Relaxed structures from a DFT study of these cases:
- dicarbonyl(cyclopentadienyl)cobalt adsorbed on a full inhibitor layer of acetylacetone (enol) (bound by Hacac → C5H7O2* + ½ H2; 2.5 per nm²) on bare Ru(0001)
- the reaction CoCp(CO)2 → C7H4CoO2* + H* (by C-H scission; CoCp(CO)2 = dicarbonyl(cyclopentadienyl)cobalt) at a full inhibitor layer of acetylacetone (enol) (bound by Hacac → C5H7O2* + ½ H2; 2.5 per nm²) on bare Ru(0001)
- the reaction CoCp(CO)2 → Co(C5H5)(CO)* + CO* (CoCp(CO)2 = dicarbonyl(cyclopentadienyl)cobalt) at a full inhibitor layer of acetylacetone (enol) (bound by Hacac → C5H7O2* + ½ H2; 2.5 per nm²) on bare Ru(0001)
- the reaction [C5H7O2]* + CoCp(CO)2 → [C5H7O2]Co(C5H5)(CO)* + CO (CoCp(CO)2 = dicarbonyl(cyclopentadienyl)cobalt) at a full inhibitor layer of acetylacetone (enol) (bound by Hacac → C5H7O2* + ½ H2; 2.5 per nm²) on bare Ru(0001)
- dicarbonyl(cyclopentadienyl)cobalt adsorbed on a full inhibitor layer of acetylacetone (enol) (bound by Hacac → C5H7O2* + ½ H2; 2.5 per nm²), less one molecule per cell, on bare Ru(0001)
- the reaction CoCp(CO)2 → Co(C5H5)(CO)* + CO* (CoCp(CO)2 = dicarbonyl(cyclopentadienyl)cobalt) at a full inhibitor layer of acetylacetone (enol) (bound by Hacac → C5H7O2* + ½ H2; 2.5 per nm²), less one molecule per cell, on bare Ru(0001)

They can include metastable forms and reference structures, such as a clean host or a free molecule. Learned potentials proposed many of the starting structures, and made any amorphous part.

A slab (C27CoH33O10Ru100), relaxed in r2SCAN+rVV10 with the first 50 atoms held:
171
Lattice="13.485 0 0 -6.7425 11.6784 0 0 0 30" pbc="T T F"
Ru 0 1.557 6
Ru 2.697 1.557 6
Ru 5.394 1.557 6
Ru 8.091 1.557 6
Ru 10.788 1.557 6
Ru -1.349 3.893 6
Ru 1.348 3.893 6
Ru 4.045 3.893 6
Ru 6.742 3.893 6
Ru 9.439 3.893 6
Ru -2.697 6.229 6
Ru 0 6.229 6
Ru 2.697 6.229 6
Ru 5.394 6.229 6
Ru 8.091 6.229 6
Ru -4.046 8.564 6
Ru -1.349 8.564 6
Ru 1.348 8.564 6
Ru 4.045 8.564 6
Ru 6.742 8.564 6
Ru -5.394 10.9 6
Ru -2.697 10.9 6
Ru 0 10.9 6
Ru 2.697 10.9 6
Ru 5.394 10.9 6
Ru 1.348 0.779 8.126
Ru 4.045 0.779 8.126
Ru 6.742 0.779 8.126
Ru 9.439 0.779 8.126
Ru 12.136 0.779 8.126
Ru 0 3.114 8.126
Ru 2.697 3.114 8.126
Ru 5.394 3.114 8.126
Ru 8.091 3.114 8.126
Ru 10.788 3.114 8.126
Ru -1.349 5.45 8.126
Ru 1.348 5.45 8.126
Ru 4.045 5.45 8.126
Ru 6.742 5.45 8.126
Ru 9.439 5.45 8.126
Ru -2.697 7.786 8.126
Ru 0 7.786 8.126
Ru 2.697 7.786 8.126
Ru 5.394 7.786 8.126
Ru 8.091 7.786 8.126
Ru -4.046 10.121 8.126
Ru -1.349 10.121 8.126
Ru 1.348 10.121 8.126
Ru 4.045 10.121 8.126
Ru 6.742 10.121 8.126
Ru -1.344 3.894 10.248
Ru 1.356 3.896 10.242
Ru 4.039 3.896 10.244
Ru 2.706 6.223 10.238
Ru 5.391 6.225 10.238
Ru -1.354 8.568 10.25
Ru 0.012 10.91 10.242
Ru 2.712 10.902 10.224
Ru 0.001 1.549 10.256
Ru 2.689 1.549 10.262
Ru 8.102 1.55 10.262
Ru 10.787 1.548 10.255
Ru 5.394 1.559 10.253
Ru 6.75 3.898 10.255
Ru 9.438 3.895 10.255
Ru -2.709 6.226 10.252
Ru 0.007 6.222 10.254
Ru 8.092 6.235 10.252
Ru -4.052 8.554 10.254
Ru 1.358 8.568 10.253
Ru 4.04 8.555 10.265
Ru 6.74 8.563 10.269
Ru -5.401 10.903 10.259
Ru -2.704 10.908 10.257
Ru 5.381 10.904 10.254
Ru 1.337 0.793 12.34
Ru 4.031 0.816 12.325
Ru 6.708 0.771 12.295
Ru 12.142 0.768 12.285
Ru -0.01 3.101 12.271
Ru 2.699 3.125 12.271
Ru 5.407 3.118 12.266
Ru 8.093 3.112 12.322
Ru 10.84 3.103 12.275
Ru -1.33 5.429 12.27
Ru 6.742 5.44 12.273
Ru 9.468 5.419 12.35
Ru -2.661 7.77 12.299
Ru -0.017 7.795 12.252
Ru 2.693 7.791 12.322
Ru 5.375 7.776 12.292
Ru -4.035 10.108 12.288
Ru -1.35 10.122 12.26
Ru 1.317 10.092 12.323
Ru 4.06 10.109 12.287
Ru 6.683 10.131 12.312
Ru 1.284 5.461 12.376
Ru 8.048 7.799 12.402
Ru 9.501 0.802 12.459
Ru 4.122 5.396 12.452
H 6.574 10.531 14.34
O 6.808 0.617 14.39
C 3.184 5.126 14.432
C 2.133 6.131 14.408
O 2.519 7.422 14.395
O -2.826 7.692 14.419
C 8.136 8.958 14.418
O -4.185 9.733 14.448
C 1.087 11.443 14.443
O 1.484 0.93 14.478
C 3.868 0.864 14.51
C 9.412 1.722 14.455
O 8.308 2.615 14.507
C 9.73 5.5 14.522
C 0.76 5.788 14.52
C -3.914 6.913 14.461
C 8.274 7.55 14.549
H -3.433 9.019 14.536
C 0.834 10.041 14.464
H -2.817 11.449 14.526
C 9.16 0.32 14.56
H 7.514 1.988 14.583
H 11.067 3.149 14.602
C 4.575 5.475 14.554
H 5.309 3.476 14.734
H 2.886 4.118 14.716
H -0.193 9.777 14.729
H 0.078 6.601 14.768
H 3.98 7.294 14.794
H 6.564 4.71 14.941
H 0.492 4.824 14.94
H -2.767 5.199 14.86
H 1.58 9.384 14.897
C 2.601 1.298 15.027
H 4.718 1.283 15.038
H 8.919 4.932 14.97
O 4.851 6.809 15.035
H 7.445 6.993 14.969
C 6.961 9.689 14.971
H 3.195 11.365 14.975
C 10.618 2.296 15.133
C 5.516 4.472 15.149
H 11.392 1.536 15.219
H 6.142 9.005 15.193
H 0.416 1.8 15.278
H 7.276 10.203 15.886
O 0.195 2.45 16.016
H 10.341 2.654 16.132
C 2.53 2.167 16.162
H 5.387 4.428 16.239
H 3.434 9.411 16.18
C 1.356 2.717 16.6
H 3.448 2.428 16.67
H 2.188 7.169 16.954
Co 5.064 7.207 16.975
C 3.713 8.811 17.034
C 6.561 6.446 17.277
H 0.902 4.642 17.355
C 3.045 7.601 17.447
O 7.571 5.952 17.561
C 1.263 3.679 17.727
C 4.793 9.049 17.903
H 5.48 9.88 17.87
H 2.23 3.82 18.203
H 0.537 3.328 18.462
C 3.721 7.083 18.565
O -3.374 9.763 18.746
C 4.837 7.95 18.825
H 3.468 6.192 19.117
C -2.518 9.704 19.475
H 5.567 7.818 19.61

A slab (C26CoH33O9Ru100), relaxed in r2SCAN+rVV10 with the first 50 atoms held:
169
Lattice="13.485 0 0 -6.7425 11.6784 0 0 0 30" pbc="T T F"
Ru 0 1.557 6
Ru 2.697 1.557 6
Ru 5.394 1.557 6
Ru 8.091 1.557 6
Ru 10.788 1.557 6
Ru -1.349 3.893 6
Ru 1.348 3.893 6
Ru 4.045 3.893 6
Ru 6.742 3.893 6
Ru 9.439 3.893 6
Ru -2.697 6.229 6
Ru 0 6.229 6
Ru 2.697 6.229 6
Ru 5.394 6.229 6
Ru 8.091 6.229 6
Ru -4.046 8.564 6
Ru -1.349 8.564 6
Ru 1.348 8.564 6
Ru 4.045 8.564 6
Ru 6.742 8.564 6
Ru -5.394 10.9 6
Ru -2.697 10.9 6
Ru 0 10.9 6
Ru 2.697 10.9 6
Ru 5.394 10.9 6
Ru 1.348 0.779 8.126
Ru 4.045 0.779 8.126
Ru 6.742 0.779 8.126
Ru 9.439 0.779 8.126
Ru 12.136 0.779 8.126
Ru 0 3.114 8.126
Ru 2.697 3.114 8.126
Ru 5.394 3.114 8.126
Ru 8.091 3.114 8.126
Ru 10.788 3.114 8.126
Ru -1.349 5.45 8.126
Ru 1.348 5.45 8.126
Ru 4.045 5.45 8.126
Ru 6.742 5.45 8.126
Ru 9.439 5.45 8.126
Ru -2.697 7.786 8.126
Ru 0 7.786 8.126
Ru 2.697 7.786 8.126
Ru 5.394 7.786 8.126
Ru 8.091 7.786 8.126
Ru -4.046 10.121 8.126
Ru -1.349 10.121 8.126
Ru 1.348 10.121 8.126
Ru 4.045 10.121 8.126
Ru 6.742 10.121 8.126
Ru -1.344 3.894 10.248
Ru 1.356 3.895 10.243
Ru 4.041 3.899 10.244
Ru 2.707 6.223 10.24
Ru 5.391 6.227 10.236
Ru -1.354 8.568 10.249
Ru 0.011 10.909 10.242
Ru 2.71 10.903 10.225
Ru 0 1.549 10.255
Ru 2.691 1.548 10.263
Ru 10.787 1.548 10.255
Ru 5.393 1.558 10.253
Ru 8.101 1.55 10.261
Ru 6.748 3.898 10.255
Ru 9.438 3.895 10.255
Ru -2.709 6.226 10.253
Ru 0.006 6.223 10.253
Ru 8.092 6.235 10.252
Ru -4.052 8.554 10.254
Ru 1.36 8.566 10.254
Ru 4.037 8.554 10.264
Ru 6.739 8.565 10.268
Ru -5.401 10.903 10.259
Ru -2.704 10.906 10.256
Ru 5.382 10.904 10.254
Ru 1.335 0.794 12.336
Ru 4.03 0.821 12.324
Ru 6.707 0.769 12.295
Ru 12.141 0.764 12.285
Ru -0.011 3.098 12.27
Ru 2.703 3.125 12.271
Ru 5.408 3.12 12.267
Ru 8.089 3.113 12.32
Ru 10.839 3.103 12.276
Ru -1.329 5.434 12.271
Ru 6.74 5.442 12.275
Ru 9.468 5.418 12.348
Ru -2.66 7.772 12.301
Ru -0.016 7.8 12.252
Ru 2.687 7.783 12.33
Ru 5.372 7.779 12.288
Ru -4.036 10.109 12.292
Ru -1.35 10.12 12.26
Ru 1.319 10.09 12.324
Ru 4.06 10.106 12.286
Ru 6.681 10.131 12.308
Ru 1.28 5.448 12.373
Ru 8.047 7.804 12.397
Ru 9.499 0.805 12.458
Ru 4.129 5.404 12.467
O 6.803 0.603 14.392
C 3.205 5.1 14.428
C 2.116 6.071 14.4
O 2.451 7.376 14.391
O -2.823 7.697 14.42
C 8.133 8.955 14.426
H 6.615 10.551 14.401
C 1.094 11.442 14.445
O 1.474 0.938 14.465
C 3.851 0.975 14.506
C 9.402 1.733 14.453
O 8.291 2.617 14.505
C 9.739 5.502 14.519
C 0.761 5.667 14.533
C -3.906 6.916 14.457
C 8.279 7.546 14.538
O -4.193 9.738 14.457
C 0.873 10.035 14.473
H -2.796 11.558 14.467
C 9.162 0.33 14.562
H 7.501 1.985 14.579
H 11.059 3.161 14.577
C 4.577 5.508 14.577
H -3.438 9.034 14.552
H 2.936 4.083 14.715
H -0.139 9.736 14.749
H 5.368 3.534 14.821
H 0.046 6.442 14.802
H 3.927 7.31 14.848
H 0.554 4.685 14.949
H 6.6 4.804 14.897
H -2.757 5.202 14.856
H 7.454 6.976 14.945
H 1.653 9.409 14.893
C 2.57 1.323 15.046
H 8.929 4.931 14.964
C 6.955 9.671 14.995
H 3.198 11.378 14.98
H 4.69 1.394 15.051
C 10.606 2.317 15.121
O 4.791 6.837 15.108
H 6.115 8.995 15.143
H 11.377 1.557 15.223
C 5.569 4.555 15.171
H 0.364 1.618 15.346
H 7.252 10.108 15.956
H 10.33 2.695 16.113
O 0.092 2.15 16.16
C 2.447 2.091 16.249
H 5.5 4.582 16.27
H 3.346 2.364 16.784
C 1.232 2.458 16.765
H 2.215 8.131 16.76
H 2.463 5.475 17.004
Co 4.857 7.035 17.105
C 6.532 7.268 17.326
C 2.859 7.632 17.468
C 2.991 6.204 17.6
O 7.644 7.445 17.604
H 0.475 4.119 17.849
C 1.051 3.208 18.033
C 3.735 8.242 18.381
H 2.003 3.472 18.485
H 3.874 9.301 18.532
C 3.938 5.926 18.605
H 0.472 2.603 18.734
H 4.254 4.955 18.953
C 4.443 7.19 19.059
H 5.201 7.329 19.814

A slab (C22CoH26O8Ru100), relaxed in r2SCAN+rVV10 with the first 50 atoms held:
157
Lattice="13.485 0 0 -6.7425 11.6784 0 0 0 25" pbc="T T F"
Ru 0 1.557 6
Ru 2.697 1.557 6
Ru 5.394 1.557 6
Ru 8.091 1.557 6
Ru 10.788 1.557 6
Ru -1.349 3.893 6
Ru 1.348 3.893 6
Ru 4.045 3.893 6
Ru 6.742 3.893 6
Ru 9.439 3.893 6
Ru -2.697 6.229 6
Ru 0 6.229 6
Ru 2.697 6.229 6
Ru 5.394 6.229 6
Ru 8.091 6.229 6
Ru -4.046 8.564 6
Ru -1.349 8.564 6
Ru 1.348 8.564 6
Ru 4.045 8.564 6
Ru 6.742 8.564 6
Ru -5.394 10.9 6
Ru -2.697 10.9 6
Ru 0 10.9 6
Ru 2.697 10.9 6
Ru 5.394 10.9 6
Ru 1.348 0.779 8.126
Ru 4.045 0.779 8.126
Ru 6.742 0.779 8.126
Ru 9.439 0.779 8.126
Ru 12.136 0.779 8.126
Ru 0 3.114 8.126
Ru 2.697 3.114 8.126
Ru 5.394 3.114 8.126
Ru 8.091 3.114 8.126
Ru 10.788 3.114 8.126
Ru -1.349 5.45 8.126
Ru 1.348 5.45 8.126
Ru 4.045 5.45 8.126
Ru 6.742 5.45 8.126
Ru 9.439 5.45 8.126
Ru -2.697 7.786 8.126
Ru 0 7.786 8.126
Ru 2.697 7.786 8.126
Ru 5.394 7.786 8.126
Ru 8.091 7.786 8.126
Ru -4.046 10.121 8.126
Ru -1.349 10.121 8.126
Ru 1.348 10.121 8.126
Ru 4.045 10.121 8.126
Ru 6.742 10.121 8.126
Ru 0.007 1.548 10.24
Ru 2.695 1.569 10.233
Ru 10.798 1.554 10.248
Ru -1.354 3.907 10.234
Ru 1.361 3.898 10.247
Ru -2.71 6.233 10.247
Ru 0.011 6.223 10.249
Ru 2.713 6.223 10.239
Ru 5.401 6.227 10.232
Ru -1.353 8.56 10.239
Ru 1.35 8.577 10.24
Ru -5.39 10.906 10.241
Ru 2.713 10.906 10.226
Ru 5.388 1.549 10.277
Ru 8.097 1.551 10.258
Ru 4.04 3.892 10.254
Ru 6.747 3.89 10.256
Ru 9.436 3.896 10.256
Ru 8.089 6.237 10.251
Ru -4.048 8.561 10.261
Ru 4.046 8.559 10.265
Ru 6.746 8.565 10.267
Ru -2.706 10.912 10.254
Ru 0.014 10.916 10.252
Ru 5.396 10.908 10.258
Ru -0.008 7.781 12.25
Ru 12.167 0.722 12.278
Ru 6.748 0.785 12.32
Ru -0.028 3.129 12.28
Ru 2.733 3.064 12.342
Ru 5.392 3.105 12.283
Ru 8.09 3.113 12.311
Ru 10.813 3.117 12.272
Ru 6.747 5.423 12.269
Ru 9.474 5.431 12.334
Ru -1.33 5.462 12.256
Ru 1.32 5.488 12.332
Ru -2.662 7.765 12.294
Ru 2.68 7.809 12.29
Ru 5.386 7.778 12.313
Ru -4.073 10.121 12.317
Ru -1.276 10.068 12.298
Ru 1.356 10.103 12.317
Ru 4.087 10.128 12.277
Ru 6.707 10.147 12.287
Ru 1.375 0.787 12.401
Ru 9.52 0.795 12.42
Ru 4.085 5.391 12.405
Ru 8.049 7.821 12.427
Ru 4.04 0.818 12.479
C -2.185 11.206 13.762
C 1.199 2.22 13.885
H 11.213 3.311 14.317
O 6.99 0.678 14.438
C 9.517 1.877 14.399
O 0.182 2.777 14.383
C 4.821 5.83 14.402
C 2.343 6.293 14.431
O 2.618 7.597 14.39
O -2.819 7.726 14.403
O -4.259 9.71 14.447
O 8.373 2.698 14.49
H 6.898 5.137 14.454
C 3.469 5.388 14.496
C 9.807 5.518 14.494
C 0.997 5.843 14.496
C -3.884 6.927 14.45
O 5.075 7.221 14.506
C 8.086 8.917 14.473
H -3.469 9.049 14.545
C 1.17 10.127 14.499
C 1.302 11.542 14.467
C 9.349 0.473 14.555
Co 2.754 1.681 14.59
H 7.613 1.998 14.582
C 8.285 7.518 14.573
H 4.132 7.612 14.578
O -1.844 10.539 14.698
H 6.771 10.608 14.747
H 3.27 4.378 14.815
H -2.667 5.266 14.807
H 0.269 6.608 14.768
H 0.219 9.74 14.845
C 10.752 2.516 14.942
H 5.697 3.947 14.915
H 0.801 4.856 14.901
H 2.033 9.592 14.876
H 9.038 4.911 14.962
C 5.933 5.01 14.981
H 7.495 6.933 15.015
H 3.421 11.562 14.96
H 11.529 1.77 15.095
H 6.071 9.035 15.224
C 6.979 9.627 15.194
H 10.519 3.017 15.889
H 5.185 0.901 15.981
H 6.116 5.286 16.029
C 4.171 1.227 16.147
C 3.03 0.39 16.247
H 7.325 9.812 16.22
H -3.715 10.997 16.168
C 3.738 2.57 16.263
H 4.371 3.439 16.28
C 1.89 1.215 16.407
C 2.329 2.572 16.416
H 0.864 0.886 16.469
H 1.694 3.441 16.496

A slab (C22CoH26O8Ru100), relaxed in r2SCAN+rVV10 with the first 50 atoms held:
157
Lattice="13.485 0 0 -6.7425 11.6784 0 0 0 25" pbc="T T F"
Ru 0 1.557 6
Ru 2.697 1.557 6
Ru 5.394 1.557 6
Ru 8.091 1.557 6
Ru 10.788 1.557 6
Ru -1.349 3.893 6
Ru 1.348 3.893 6
Ru 4.045 3.893 6
Ru 6.742 3.893 6
Ru 9.439 3.893 6
Ru -2.697 6.229 6
Ru 0 6.229 6
Ru 2.697 6.229 6
Ru 5.394 6.229 6
Ru 8.091 6.229 6
Ru -4.046 8.564 6
Ru -1.349 8.564 6
Ru 1.348 8.564 6
Ru 4.045 8.564 6
Ru 6.742 8.564 6
Ru -5.394 10.9 6
Ru -2.697 10.9 6
Ru 0 10.9 6
Ru 2.697 10.9 6
Ru 5.394 10.9 6
Ru 1.348 0.779 8.126
Ru 4.045 0.779 8.126
Ru 6.742 0.779 8.126
Ru 9.439 0.779 8.126
Ru 12.136 0.779 8.126
Ru 0 3.114 8.126
Ru 2.697 3.114 8.126
Ru 5.394 3.114 8.126
Ru 8.091 3.114 8.126
Ru 10.788 3.114 8.126
Ru -1.349 5.45 8.126
Ru 1.348 5.45 8.126
Ru 4.045 5.45 8.126
Ru 6.742 5.45 8.126
Ru 9.439 5.45 8.126
Ru -2.697 7.786 8.126
Ru 0 7.786 8.126
Ru 2.697 7.786 8.126
Ru 5.394 7.786 8.126
Ru 8.091 7.786 8.126
Ru -4.046 10.121 8.126
Ru -1.349 10.121 8.126
Ru 1.348 10.121 8.126
Ru 4.045 10.121 8.126
Ru 6.742 10.121 8.126
Ru 2.689 1.549 10.222
Ru -0.006 1.555 10.242
Ru 5.405 1.563 10.228
Ru 8.098 1.555 10.244
Ru 10.782 1.561 10.233
Ru 6.74 3.897 10.245
Ru -2.703 6.228 10.249
Ru 2.71 6.214 10.249
Ru 5.389 6.223 10.24
Ru 1.346 8.571 10.245
Ru -5.402 10.911 10.248
Ru -2.712 10.897 10.229
Ru 0.011 10.907 10.243
Ru 2.704 10.91 10.229
Ru 5.406 10.9 10.242
Ru -1.342 3.89 10.26
Ru 1.356 3.883 10.261
Ru 4.043 3.895 10.252
Ru 9.439 3.897 10.254
Ru 0.01 6.217 10.261
Ru 8.087 6.235 10.261
Ru 4.042 8.549 10.265
Ru -4.046 8.566 10.275
Ru -1.353 8.559 10.258
Ru 6.744 8.565 10.276
Ru 12.134 0.73 12.328
Ru 4.021 0.816 12.282
Ru 6.721 0.779 12.288
Ru 0.013 3.115 12.3
Ru 2.692 3.072 12.289
Ru 5.392 3.096 12.26
Ru 8.068 3.114 12.3
Ru 10.825 3.112 12.3
Ru -1.328 5.431 12.274
Ru 6.734 5.416 12.274
Ru 9.461 5.426 12.324
Ru -2.68 7.77 12.316
Ru -0.007 7.778 12.263
Ru 2.675 7.806 12.288
Ru 5.384 7.787 12.321
Ru 8.081 7.816 12.349
Ru -1.34 10.104 12.278
Ru 1.343 10.105 12.315
Ru 4.086 10.129 12.27
Ru 6.717 10.116 12.3
Ru 9.503 0.783 12.394
Ru 1.3 5.46 12.367
Ru -4.074 10.16 12.382
Ru 1.358 0.775 12.494
Ru 4.087 5.369 12.477
C -2.743 10.89 13.829
C -0.05 0.87 13.882
H 11.173 3.312 14.326
O -1.8 10.238 14.35
O 6.929 0.652 14.389
C 9.427 1.927 14.42
C 2.328 6.342 14.446
C -3.936 6.906 14.418
O 2.592 7.644 14.379
O -2.84 7.658 14.426
C 1.27 11.548 14.432
C 9.299 0.52 14.539
Co 2.985 0.562 14.504
H 7.514 1.983 14.535
O 8.26 2.705 14.465
C 9.691 5.494 14.47
C 0.981 5.885 14.522
C 4.814 5.892 14.453
O 5.062 7.297 14.499
C 1.179 10.133 14.496
H 6.85 5.089 14.559
C 3.459 5.446 14.557
C 8.268 7.582 14.589
H 4.126 7.688 14.571
H 7.38 6.98 14.696
H 4.245 2.958 14.801
H -2.796 5.215 14.794
H 0.249 6.653 14.771
H 0.239 9.724 14.839
H 8.895 4.921 14.931
H 2.061 9.638 14.88
O -0.35 0.887 15.042
C 10.618 2.609 14.997
H 3.261 4.496 15.028
H 0.801 4.932 15.009
H 6.303 9.559 15.011
H 3.385 11.637 14.956
C 5.916 5.139 15.142
H 11.353 1.877 15.313
H 5.634 4.107 15.333
H -3.377 8.825 15.293
C 3.734 2.226 15.401
H 1.581 2.877 15.362
C 8.238 8.756 15.357
C 2.332 2.17 15.677
H 10.3 3.226 15.841
O -4.147 9.31 15.763
C 6.983 9.371 15.849
H 5.379 0.792 15.855
C 4.345 1.076 15.969
H 6.151 5.62 16.099
C 2.092 0.977 16.407
H 7.194 10.306 16.358
H 6.468 8.678 16.52
C 3.328 0.311 16.587
H 1.128 0.648 16.75
H -3.274 11.041 17.075

A slab (C22CoH26O8Ru100), relaxed in r2SCAN+rVV10 with the first 50 atoms held:
157
Lattice="13.485 0 0 -6.7425 11.6784 0 0 0 25" pbc="T T F"
Ru 0 1.557 6
Ru 2.697 1.557 6
Ru 5.394 1.557 6
Ru 8.091 1.557 6
Ru 10.788 1.557 6
Ru -1.349 3.893 6
Ru 1.348 3.893 6
Ru 4.045 3.893 6
Ru 6.742 3.893 6
Ru 9.439 3.893 6
Ru -2.697 6.229 6
Ru 0 6.229 6
Ru 2.697 6.229 6
Ru 5.394 6.229 6
Ru 8.091 6.229 6
Ru -4.046 8.564 6
Ru -1.349 8.564 6
Ru 1.348 8.564 6
Ru 4.045 8.564 6
Ru 6.742 8.564 6
Ru -5.394 10.9 6
Ru -2.697 10.9 6
Ru 0 10.9 6
Ru 2.697 10.9 6
Ru 5.394 10.9 6
Ru 1.348 0.779 8.126
Ru 4.045 0.779 8.126
Ru 6.742 0.779 8.126
Ru 9.439 0.779 8.126
Ru 12.136 0.779 8.126
Ru 0 3.114 8.126
Ru 2.697 3.114 8.126
Ru 5.394 3.114 8.126
Ru 8.091 3.114 8.126
Ru 10.788 3.114 8.126
Ru -1.349 5.45 8.126
Ru 1.348 5.45 8.126
Ru 4.045 5.45 8.126
Ru 6.742 5.45 8.126
Ru 9.439 5.45 8.126
Ru -2.697 7.786 8.126
Ru 0 7.786 8.126
Ru 2.697 7.786 8.126
Ru 5.394 7.786 8.126
Ru 8.091 7.786 8.126
Ru -4.046 10.121 8.126
Ru -1.349 10.121 8.126
Ru 1.348 10.121 8.126
Ru 4.045 10.121 8.126
Ru 6.742 10.121 8.126
Ru 2.69 1.557 10.248
Ru -1.345 3.894 10.246
Ru 1.355 3.897 10.241
Ru 4.045 3.895 10.24
Ru 2.707 6.221 10.247
Ru 5.396 6.227 10.239
Ru -1.353 8.569 10.248
Ru 1.352 8.573 10.248
Ru -5.398 10.9 10.248
Ru -2.705 10.902 10.249
Ru 0.011 10.913 10.243
Ru 2.713 10.905 10.227
Ru 0.004 1.554 10.255
Ru 5.393 1.562 10.253
Ru 8.099 1.55 10.262
Ru 10.787 1.553 10.252
Ru 6.747 3.893 10.252
Ru 9.439 3.899 10.257
Ru -2.709 6.229 10.251
Ru 0.008 6.218 10.258
Ru 8.091 6.242 10.264
Ru -4.054 8.56 10.258
Ru 4.044 8.558 10.274
Ru 6.744 8.567 10.279
Ru 5.383 10.904 10.258
Ru 1.328 0.806 12.29
Ru 4.013 0.805 12.283
Ru 6.695 0.78 12.299
Ru 12.169 0.772 12.292
Ru 0.017 3.083 12.287
Ru 2.7 3.079 12.276
Ru 5.375 3.099 12.267
Ru 8.09 3.108 12.32
Ru 10.84 3.106 12.279
Ru -1.332 5.433 12.272
Ru 6.747 5.423 12.281
Ru -2.654 7.78 12.297
Ru -0.012 7.789 12.253
Ru 2.673 7.805 12.305
Ru 5.377 7.775 12.328
Ru -4.035 10.149 12.311
Ru -1.353 10.134 12.259
Ru 1.308 10.101 12.318
Ru 4.072 10.13 12.291
Ru 6.696 10.156 12.305
Ru 4.086 5.376 12.432
Ru 9.478 5.426 12.35
Ru 1.302 5.453 12.364
Ru 8.066 7.828 12.425
Ru 9.498 0.803 12.461
O 6.785 0.647 14.411
C 4.822 5.824 14.43
O 2.575 7.547 14.403
O -2.755 7.727 14.412
C 1.061 11.469 14.448
H 4.44 1.061 14.531
C 9.406 1.735 14.457
O 8.307 2.637 14.501
H 6.89 5.095 14.494
C 3.48 5.348 14.526
C 9.795 5.54 14.514
C 1.004 5.741 14.547
C 2.333 6.233 14.453
C -3.846 6.959 14.464
O 5.053 7.224 14.519
C 8.211 9.015 14.477
O -4.115 9.796 14.474
C 0.811 10.065 14.456
C 9.141 0.336 14.564
H 7.507 2.023 14.597
H 11.035 3.18 14.607
H 4.11 7.602 14.596
C 8.35 7.606 14.578
H -3.358 9.106 14.551
H 6.818 10.677 14.628
H -0.218 9.794 14.708
H -2.693 5.245 14.833
H 0.248 6.473 14.827
H 3.323 4.351 14.926
H 1.558 9.413 14.897
H 0.869 4.759 14.989
C 5.932 5.031 15.046
H 9.002 4.966 14.986
H 7.531 7.056 15.019
H 3.165 11.372 14.986
C 10.61 2.314 15.136
H 5.659 3.974 15.087
C 7.08 9.736 15.139
H 11.399 1.565 15.205
H 1.98 1.952 15.199
H 6.2 9.103 15.212
C 3.886 0.838 15.439
C 2.624 1.334 15.811
H 10.328 2.66 16.138
H 6.132 5.386 16.065
H 7.415 10.024 16.144
C 4.401 0.085 16.544
H -1.374 11.287 16.567
Co 4.081 2.018 17.137
C 2.348 0.877 17.15
C 5.725 2.413 17.422
C 3.428 0.076 17.588
O 6.835 2.679 17.574
H 1.464 1.117 17.721
C 3.512 3.549 17.67
O 3.141 4.588 18
H -3.222 11.265 18.544
